Relaxed structures: Fm-3m TiN(100) on P-421m BaTe3(001)

13 cells of TiN(100) on 2 of BaTe3(001), with [05-1] along [110]; the film is strained by +4.5% and +4.5% in the plane and −1.6% along its normal. The learned potential PET-MAD placed the film on the substrate, for up to three pairs of terminations. DFT then relaxed up to 6 Å on each side of the interface, with the rest of the substrate held and the rest of the film rigid, and the same atoms of each slab alone.

The interface (20 Ba, 78 N, 60 Te and 78 Ti atoms), relaxed in r2SCAN+rVV10:
236
Lattice="7.9709 7.9709 0 -7.9709 7.9709 0 0 0 50.4" pbc="T T F"
Te -1.604 2.402 7.663
Te 1.576 5.581 7.664
Te -1.604 10.373 7.663
Te 1.576 13.551 7.664
Te -0.013 3.99 9.314
Te -0.013 11.961 9.314
Ba -0.004 0.017 9.748
Ba -3.996 4.002 9.749
Ba 3.975 4.002 9.749
Ba -0.004 7.987 9.748
Te -3.98 7.982 10.519
Te 3.991 7.982 10.519
Te -2.316 6.306 12.01
Te 5.655 6.306 12.01
Te -5.657 9.646 12.012
Te 2.314 9.646 12.012
Te -1.648 2.346 12.055
Te 1.638 5.632 12.053
Te -1.648 10.317 12.055
Te 1.638 13.603 12.053
Te 0 3.985 13.678
Te 0 11.956 13.678
Ba 0 0 14.215
Ba -3.985 3.985 14.215
Ba 3.985 3.985 14.215
Ba 0 7.971 14.215
Te -3.985 7.971 14.753
Te 3.985 7.971 14.753
Te -1.601 2.385 16.445
Te 1.601 5.586 16.445
Te -2.385 6.37 16.413
Te 5.586 6.37 16.413
Te -5.586 9.572 16.413
Te 2.385 9.572 16.413
Te -1.601 10.356 16.445
Te 1.601 13.557 16.445
Te 0 3.985 18.105
Te 0 11.956 18.105
Ba 0 0 18.642
Ba -3.985 3.985 18.642
Ba 3.985 3.985 18.642
Ba 0 7.971 18.642
Te -3.985 7.971 19.179
Te 3.985 7.971 19.179
Te -2.385 6.37 20.839
Te 5.586 6.37 20.839
Te -5.586 9.572 20.839
Te 2.385 9.572 20.839
Te -1.601 2.385 20.871
Te 1.601 5.586 20.871
Te -1.601 10.356 20.871
Te 1.601 13.557 20.871
Te 0 3.985 22.531
Te 0 11.956 22.531
Ba 0 0 23.068
Ba -3.985 3.985 23.068
Ba 3.985 3.985 23.068
Ba 0 7.971 23.068
Te -3.985 7.971 23.606
Te 3.985 7.971 23.606
Te 5.635 6.387 25.234
Te -5.588 9.628 25.234
Te -1.657 10.286 25.152
Te -1.68 2.313 25.333
Te -2.391 6.38 25.305
Te 2.356 9.558 25.288
Te 1.659 13.639 25.343
Te 1.662 5.671 25.63
Te 0.124 11.76 26.759
Te -0.097 3.921 26.983
Ba -3.735 11.962 27.403
Ba 0.083 0.13 27.539
Ba 3.992 11.876 27.494
Ba -0.059 8.12 27.551
Te -3.961 8.096 27.886
Te 4.969 8.248 29.455
Te 1.586 10.517 29.542
Te -1.623 13.765 29.519
Te -5.402 9.814 29.644
Te -2.602 6.42 29.722
N -1.35 2.358 32.336
N 1.092 6.024 32.316
Ti 5.36 8.525 32.345
Ti 1.714 10.99 32.346
N -3.193 11.543 32.327
N 2.932 12.772 32.328
Ti 0.503 1.076 32.443
N 1.681 3.009 32.364
N -1.941 5.341 32.382
Ti -3.905 6.58 32.384
N 4.106 6.615 32.375
Ti -0.749 7.262 32.437
N 7.282 7.28 32.383
N -5.678 7.793 32.367
Ti 2.314 7.875 32.434
N -2.561 8.546 32.373
N 0.435 9.049 32.377
N 3.573 9.703 32.374
Ti -4.341 9.778 32.379
Ti -1.307 10.297 32.449
N -0.131 12.156 32.362
Ti -1.969 13.311 32.374
Ti -3.176 3.556 32.455
Ti -0.131 4.157 32.475
Ti 2.893 4.846 32.461
Ti 1.06 13.987 32.453
N 0.487 1.11 34.392
Ti -1.391 2.29 34.424
Ti 1.748 2.918 34.42
N -3.197 3.562 34.399
N -0.131 4.178 34.403
N 2.931 4.808 34.397
Ti -2.014 5.441 34.422
Ti 1.097 6.059 34.425
N -3.824 6.631 34.385
Ti 4.209 6.667 34.41
N -0.752 7.252 34.394
Ti 7.18 7.263 34.415
Ti -5.602 7.859 34.417
N 2.321 7.867 34.391
Ti -2.629 8.48 34.411
N 5.382 8.476 34.387
Ti 0.496 9.101 34.425
N -4.412 9.707 34.387
Ti 3.553 9.685 34.419
N -1.355 10.316 34.398
N 1.709 10.93 34.39
Ti -3.192 11.545 34.424
Ti -0.146 12.156 34.429
Ti 2.934 12.751 34.428
N -1.972 13.379 34.393
N 1.089 13.99 34.397
Ti 0.494 1.134 36.481
N -1.356 2.345 36.507
N 1.706 2.96 36.504
Ti -3.195 3.577 36.484
Ti -0.122 4.184 36.485
Ti 2.915 4.79 36.482
N -1.971 5.406 36.504
N 1.092 6.022 36.507
Ti -3.821 6.631 36.484
N 4.157 6.634 36.504
Ti -0.749 7.224 36.481
N 7.225 7.248 36.505
N -5.653 7.862 36.505
Ti 2.305 7.864 36.481
N -2.583 8.474 36.505
Ti 5.393 8.474 36.49
N 0.48 9.09 36.508
Ti -4.422 9.718 36.482
N 3.545 9.703 36.509
Ti -1.34 10.322 36.49
Ti 1.715 10.941 36.486
N -3.198 11.541 36.508
N -0.129 12.153 36.51
N 2.932 12.767 36.51
Ti -1.98 13.366 36.484
Ti 1.084 13.978 36.491
N 0.483 1.118 38.552
Ti -1.361 2.344 38.571
Ti 1.705 2.957 38.571
N -3.196 3.57 38.552
N -0.13 4.184 38.552
N 2.936 4.797 38.552
Ti -1.974 5.409 38.571
Ti 1.092 6.022 38.571
N -3.809 6.636 38.552
Ti 4.158 6.636 38.571
N -0.743 7.249 38.552
Ti 7.223 7.249 38.571
Ti -5.653 7.862 38.571
N 2.323 7.862 38.552
Ti -2.587 8.475 38.571
N 5.388 8.476 38.552
Ti 0.479 9.088 38.571
N -4.422 9.702 38.552
Ti 3.545 9.701 38.571
N -1.356 10.315 38.552
N 1.709 10.928 38.552
Ti -3.2 11.541 38.571
Ti -0.134 12.154 38.571
Ti 2.931 12.767 38.571
N -1.969 13.381 38.552
N 1.096 13.994 38.552
Ti 0.482 1.116 40.629
N -1.357 2.344 40.648
N 1.709 2.957 40.648
Ti -3.197 3.569 40.629
Ti -0.131 4.182 40.629
Ti 2.934 4.795 40.629
N -1.97 5.409 40.648
N 1.096 6.022 40.648
Ti -3.81 6.635 40.629
N 4.162 6.636 40.648
Ti -0.744 7.248 40.629
N 7.227 7.249 40.648
N -5.649 7.862 40.648
Ti 2.321 7.861 40.629
N -2.583 8.475 40.648
Ti 5.387 8.474 40.629
N 0.483 9.088 40.648
Ti -4.423 9.7 40.629
N 3.548 9.701 40.648
Ti -1.358 10.313 40.629
Ti 1.708 10.927 40.629
N -3.196 11.541 40.648
N -0.13 12.154 40.648
N 2.935 12.767 40.648
Ti -1.971 13.379 40.629
Ti 1.095 13.992 40.629
Ti -1.356 2.342 42.588
Ti 1.71 2.955 42.588
Ti -1.969 5.408 42.588
Ti 1.096 6.021 42.588
Ti 4.162 6.634 42.588
Ti 7.228 7.247 42.588
Ti -5.648 7.86 42.588
Ti -2.582 8.474 42.588
Ti 0.483 9.087 42.588
Ti 3.549 9.7 42.588
Ti -3.196 11.539 42.588
Ti -0.13 12.152 42.588
Ti 2.936 12.766 42.588
N 0.486 1.119 42.733
N -3.193 3.571 42.733
N -0.127 4.184 42.733
N 2.939 4.798 42.733
N -3.806 6.637 42.733
N -0.74 7.25 42.733
N 2.325 7.863 42.733
N 5.391 8.476 42.733
N -4.419 9.703 42.733
N -1.353 10.316 42.733
N 1.712 10.929 42.733
N -1.967 13.382 42.733
N 1.099 13.995 42.733

The strained slab of Fm-3m TiN(100) alone (78 N and 78 Ti atoms), relaxed in r2SCAN+rVV10:
156
Lattice="7.9709 7.9709 0 -7.9709 7.9709 0 0 0 24" pbc="T T F"
N -1.352 2.346 6.79
N 1.714 2.96 6.79
N -1.965 5.412 6.79
N 1.1 6.025 6.79
N 4.166 6.638 6.79
N 7.232 7.252 6.79
N -5.644 7.865 6.79
N -2.579 8.478 6.79
N 0.487 9.091 6.79
N 3.553 9.704 6.79
N -3.192 11.544 6.79
N -0.126 12.157 6.79
N 2.94 12.77 6.79
Ti 0.487 1.119 6.933
Ti -3.192 3.572 6.933
Ti -0.127 4.185 6.933
Ti 2.939 4.798 6.933
Ti -3.805 6.638 6.933
Ti -0.74 7.251 6.933
Ti 2.326 7.864 6.933
Ti 5.392 8.477 6.933
Ti -4.419 9.703 6.933
Ti -1.353 10.316 6.933
Ti 1.713 10.93 6.933
Ti -1.966 13.382 6.933
Ti 1.1 13.995 6.933
N 0.487 1.12 8.876
Ti -1.353 2.346 8.899
Ti 1.713 2.959 8.899
N -3.192 3.572 8.876
N -0.126 4.186 8.876
N 2.939 4.799 8.876
Ti -1.966 5.412 8.899
Ti 1.1 6.025 8.899
N -3.805 6.638 8.876
Ti 4.165 6.638 8.899
N -0.739 7.251 8.876
Ti 7.231 7.251 8.899
Ti -5.645 7.864 8.899
N 2.326 7.864 8.876
Ti -2.579 8.478 8.899
N 5.392 8.478 8.876
Ti 0.486 9.091 8.899
N -4.418 9.704 8.876
Ti 3.552 9.704 8.899
N -1.353 10.317 8.876
N 1.713 10.93 8.876
Ti -3.192 11.543 8.899
Ti -0.127 12.156 8.899
Ti 2.939 12.77 8.899
N -1.966 13.383 8.876
N 1.1 13.996 8.876
Ti 0.487 1.12 10.955
N -1.352 2.346 10.985
N 1.713 2.959 10.985
Ti -3.192 3.573 10.955
Ti -0.127 4.186 10.955
Ti 2.939 4.799 10.955
N -1.966 5.412 10.985
N 1.1 6.025 10.985
Ti -3.805 6.638 10.955
N 4.166 6.638 10.985
Ti -0.74 7.252 10.955
N 7.231 7.251 10.985
N -5.644 7.865 10.985
Ti 2.326 7.865 10.955
N -2.579 8.478 10.985
Ti 5.392 8.478 10.955
N 0.487 9.091 10.985
Ti -4.419 9.704 10.955
N 3.553 9.704 10.985
Ti -1.353 10.317 10.955
Ti 1.713 10.93 10.955
N -3.192 11.543 10.985
N -0.126 12.157 10.985
N 2.94 12.77 10.985
Ti -1.966 13.383 10.955
Ti 1.1 13.996 10.955
N 0.489 1.121 13.028
Ti -1.355 2.346 13.047
Ti 1.711 2.959 13.047
N -3.19 3.573 13.028
N -0.124 4.186 13.028
N 2.942 4.8 13.028
Ti -1.968 5.412 13.047
Ti 1.098 6.025 13.047
N -3.803 6.639 13.028
Ti 4.164 6.638 13.047
N -0.737 7.252 13.028
Ti 7.229 7.252 13.047
Ti -5.647 7.865 13.047
N 2.329 7.865 13.028
Ti -2.581 8.478 13.047
N 5.394 8.478 13.028
Ti 0.485 9.091 13.047
N -4.416 9.705 13.028
Ti 3.55 9.704 13.047
N -1.35 10.318 13.028
N 1.715 10.931 13.028
Ti -3.194 11.543 13.047
Ti -0.128 12.157 13.047
Ti 2.937 12.77 13.047
N -1.964 13.383 13.028
N 1.102 13.997 13.028
Ti 0.488 1.119 15.104
N -1.351 2.346 15.124
N 1.715 2.96 15.124
Ti -3.191 3.572 15.104
Ti -0.125 4.185 15.104
Ti 2.94 4.798 15.104
N -1.964 5.412 15.124
N 1.102 6.025 15.124
Ti -3.804 6.637 15.104
N 4.168 6.638 15.124
Ti -0.739 7.25 15.104
N 7.233 7.252 15.124
N -5.643 7.865 15.124
Ti 2.327 7.864 15.104
N -2.577 8.478 15.124
Ti 5.393 8.477 15.104
N 0.489 9.091 15.124
Ti -4.417 9.703 15.104
N 3.554 9.704 15.124
Ti -1.352 10.316 15.104
Ti 1.714 10.929 15.104
N -3.19 11.544 15.124
N -0.124 12.157 15.124
N 2.941 12.77 15.124
Ti -1.965 13.382 15.104
Ti 1.101 13.995 15.104
Ti -1.35 2.345 17.064
Ti 1.715 2.958 17.064
Ti -1.963 5.411 17.064
Ti 1.102 6.024 17.064
Ti 4.168 6.637 17.064
Ti 7.234 7.25 17.064
Ti -5.642 7.863 17.064
Ti -2.576 8.476 17.064
Ti 0.489 9.089 17.064
Ti 3.555 9.703 17.064
Ti -3.19 11.542 17.064
Ti -0.124 12.155 17.064
Ti 2.942 12.768 17.064
N 0.492 1.121 17.209
N -3.187 3.574 17.209
N -0.121 4.187 17.209
N 2.945 4.8 17.209
N -3.8 6.64 17.209
N -0.734 7.253 17.209
N 2.331 7.866 17.209
N 5.397 8.479 17.209
N -4.413 9.705 17.209
N -1.347 10.319 17.209
N 1.718 10.932 17.209
N -1.961 13.384 17.209
N 1.105 13.997 17.209
